Relaxed structures: Mg0.25Zn0.75O/ZnO on GaN(0001)

Each layer is strained to the substrate's lattice, and an alloy is one quasirandom cell.

A superlattice of the two layers (Mg7O48Zn41), relaxed in r2SCAN:
96
Lattice="6.364 0 0 -3.182 5.5114 0 0 0 31.6819" pbc="T T T"
O -0.004 1.847 0.657
O 3.18 1.836 0.662
O -1.584 4.586 0.657
O 1.576 4.584 0.664
Zn 1.579 0.912 1.332
Zn 4.78 0.913 1.338
Mg -0.008 3.671 1.318
Zn 3.181 3.682 1.334
O 1.604 0.927 3.299
O 4.764 0.913 3.304
O 0.019 3.685 3.271
O 3.172 3.67 3.303
Mg 3.191 1.843 3.948
Zn -0.004 1.844 3.957
Zn -1.588 4.586 3.953
Mg 1.598 4.597 3.954
O -0.001 1.838 5.929
O 3.184 1.838 5.902
O -1.589 4.591 5.923
O 1.591 4.592 5.907
Zn 1.6 0.919 6.601
Zn 4.764 0.914 6.606
Zn 0.006 3.681 6.61
Zn 3.178 3.671 6.603
O 1.582 0.923 8.564
O 4.781 0.921 8.567
O 0.001 3.656 8.574
O 3.18 3.672 8.565
Mg -0.001 1.826 9.224
Zn 3.181 1.828 9.236
Zn -1.588 4.596 9.23
Zn 1.586 4.595 9.24
O 3.18 1.835 11.203
O -0.004 1.853 11.174
O -1.584 4.588 11.198
O 1.574 4.586 11.207
Zn 1.57 0.917 11.869
Zn 4.788 0.92 11.873
Mg -0.009 3.668 11.863
Zn 3.181 3.683 11.871
O 1.604 0.929 13.833
O 4.765 0.914 13.838
O 0.02 3.686 13.812
O 3.172 3.67 13.838
Zn -0.004 1.844 14.492
Mg 3.191 1.844 14.482
Zn -1.588 4.588 14.485
Mg 1.599 4.599 14.49
O 3.184 1.839 16.437
O 1.593 4.596 16.442
O 0 1.84 16.46
O -1.59 4.594 16.457
Zn 1.598 0.923 17.137
Zn 4.768 0.918 17.14
Zn 0.006 3.68 17.14
Zn 3.179 3.672 17.139
O 1.592 0.92 19.104
O 4.773 0.92 19.106
O 0.001 3.676 19.106
O 3.182 3.675 19.106
Zn 0.001 1.838 19.787
Zn 3.182 1.838 19.789
Zn -1.591 4.594 19.787
Zn 1.592 4.594 19.789
O 0 1.837 21.754
O 3.181 1.837 21.755
O -1.591 4.593 21.754
O 1.591 4.592 21.755
Zn 1.59 0.918 22.435
Zn 4.773 0.918 22.435
Zn -0.001 3.674 22.435
Zn 3.182 3.674 22.435
O 1.59 0.918 24.4
O 4.773 0.918 24.4
O -0.001 3.674 24.399
O 3.182 3.674 24.4
Zn 0 1.837 25.078
Zn 3.182 1.837 25.077
Zn -1.591 4.592 25.078
Zn 1.59 4.592 25.078
O -0.001 1.838 27.044
O 3.182 1.837 27.043
O -1.591 4.592 27.044
O 1.59 4.592 27.044
Zn 1.591 0.919 27.723
Zn 4.772 0.918 27.723
Zn 0 3.674 27.727
Zn 3.181 3.674 27.724
O 1.591 0.919 29.689
O 4.771 0.918 29.69
O -0.001 3.675 29.696
O 3.18 3.673 29.691
Zn -0.001 1.832 30.375
Zn 3.181 1.837 30.375
Zn -1.596 4.595 30.373
Zn 1.593 4.595 30.377
